Orthorhombic Cu2TiS2Te from first principles

Cu2TiS2Te was modelled from Cu2GeS2Te (Imm2; itself a constructed crystal) by replacing Ge by Sn, then replacing Sn by Ti.

The geometry is from PBEsol (VASP, 500 eV cutoff) under symmetry constraints. Single-point runs followed with the hybrid HSE06 (VASP) and mBEEF (VASP). Values from the machine-learned potential MACE-MPA-0 follow a separate relaxation.

Computing times, on virtual CPUs of a shared Intel Xeon server
Method | k-points | One run
PBEsol (VASP) | 9×9×9 | not given
mBEEF (VASP) | 9×9×9 | not given
r2SCAN (GPAW) | 9×9×9 | 8.5 min on 8 CPUs
r2SCAN0 (VASP) | 5×5×5 | not given
HSE06 (VASP) | 5×5×5 | not given
MACE-MPA-0 | n/a | under 1 s on 1 CPU
PBEsol+DMFT (w2dynamics) | 10×10×10 | not given
One run is the wall time to compute the 6-atom cell from scratch, at fixed geometry with those k-points, plus any analysis of its bands, orbitals and charges, which differs between methods. DMFT's k-points and times are for primitive cells, which can have fewer atoms, and one run covers its bands and all the iterations of its loop.

Spin-orbit coupling is left out of the properties listed below, though the crystal holds Te. The formation energy's elemental references include the S8 molecule. mBEEF is a meta-GGA that was fitted to molecules, solids and adsorption together. mBEEF typically makes a semiconductor's gap 0.5 eV too narrow.

Orthorhombic, Imm2 (No. 44), with a = 3.858 Å, b = 11.345 Å, c = 5.584 Å
S 4d (0, 0.1760, 0.288)
Cu 4d (0, 0.3146, 0.994)
Ti 2a (0, 0, 0.098)
Te 2b (0, 1/2, 0.273)

Ti has 2 S at 2.26 and 2 Te at 2.65 Å; Cu has 3 S at 2.25 to 2.27 and 1 Te at 2.62 Å.

Property | Method and value
Band gap (eV) | PBEsol gives 0.27, HSE06 gives 1.03, mBEEF gives 0.41
Formation energy (eV/atom) | PBEsol gives −0.544, MACE-MPA-0 gives −0.552
Volume per atom (Å³) | PBEsol gives 20.37, MACE-MPA-0 gives 21.70
Bulk modulus (GPa) | MACE-MPA-0 gives 54
Harmonic-mean hole mass (m_e) | mBEEF gives 0.58

r2SCAN0 typically makes a semiconductor's gap 0.7 eV too wide. The hybrid r2SCAN0 in the program VASP disagrees on the band gap, giving 1.74 eV. Dynamical mean-field theory (PBEsol+DMFT in w2dynamics; U = 3.7 eV and J = 0.57 eV on Ti d; a static U of 3 eV on S p and 2 eV on Te p) describes the paramagnet at 600 K. Such results depend on U and J, and a gap is typically 0.6 eV off. The paramagnet is an insulator, whose states are 11% Ti d just below the gap and 77% just above. It has a gap of about 0.3 eV and no large unscreened d moment.

At 0 K, MACE-MPA-0 finds no imaginary vibration in a supercell of 48 atoms.